Pb2Hf5ZrO14 (Pm)

Pb2Hf5ZrO14 was modelled from PbZr3O7 (P21/m; itself a constructed crystal) by replacing 83.3% of the Zr by Hf in an ordered pattern.

We optimised the atoms and lattice with plane-wave r2SCAN in VASP, keeping the symmetry. We then ran the hybrid HSE06 (VASP) on the result. For comparison we relaxed it with PBEsol (VASP).

Computing times, on virtual CPUs of a shared Intel Xeon server
Method | k-points | One run
r2SCAN (VASP) | 3×5×2 | 6.6 min on 2 CPUs
PBEsol (VASP) | 3×5×2 | 3.7 min on 2 CPUs
LAK (VASP) | 3×5×2 | 14 min on 1 CPU
MGGAC (VASP) | 3×5×2 | 13 min on 1 CPU
r2SCAN50 (VASP) | 2×3×1 | 11 min on 6 CPUs
HSE06 (VASP) | 2×3×1 | 8.4 min on 6 CPUs
One run is the wall time to compute the 22-atom cell from scratch, at fixed geometry with those k-points, plus any analysis of its bands, orbitals and charges, which differs between methods.

Spin-orbit coupling is left out of the properties listed below, though the crystal holds Pb.

The crystal is monoclinic (Pm). Its primitive cell in extended XYZ format, in Å:
22
Lattice="6.9943 0 0.0054 0 3.9803 0 -1.5364 0 11.415" pbc="T T T"
O -0.993 2.985 9.852
O 6.47 0.995 1.578
O 0.247 2.985 6.371
O 5.2 0.995 5.053
O 1.598 2.985 1.263
O 3.888 0.995 10.137
O 1.902 2.985 8.976
O 3.548 0.995 2.458
O 3.028 2.985 4.928
O 2.413 0.995 6.507
O 4.439 2.985 0.166
O 0.991 0.995 11.217
O 4.194 2.985 7.66
O 1.26 0.995 3.754
Hf 0.75 2.985 10.646
Hf 2.219 2.985 6.919
Hf 3.223 0.995 4.523
Hf 4.022 2.985 9.62
Hf 1.461 0.995 1.793
Zr 4.724 0.995 0.778
Pb -0.47 2.985 4.21
Pb 5.924 0.995 7.219

Band gap (eV): r2SCAN gives 3.55, HSE06 gives 4.29, PBEsol gives 3.02
Formation energy (eV/atom): r2SCAN gives −3.386, PBEsol gives −3.158
Volume per atom (Å³): r2SCAN gives 14.45, PBEsol gives 14.34
Harmonic-mean electron mass (m_e): r2SCAN gives 0.880, PBEsol gives 0.820

In r2SCAN the gap is indirect; the valence edge is mainly O p; the conduction edge is mainly Pb p. r2SCAN50 typically makes a semiconductor's gap 2.2 eV too wide. The hybrid r2SCAN50 in the program VASP disagrees on the band gap, giving 6.99 eV.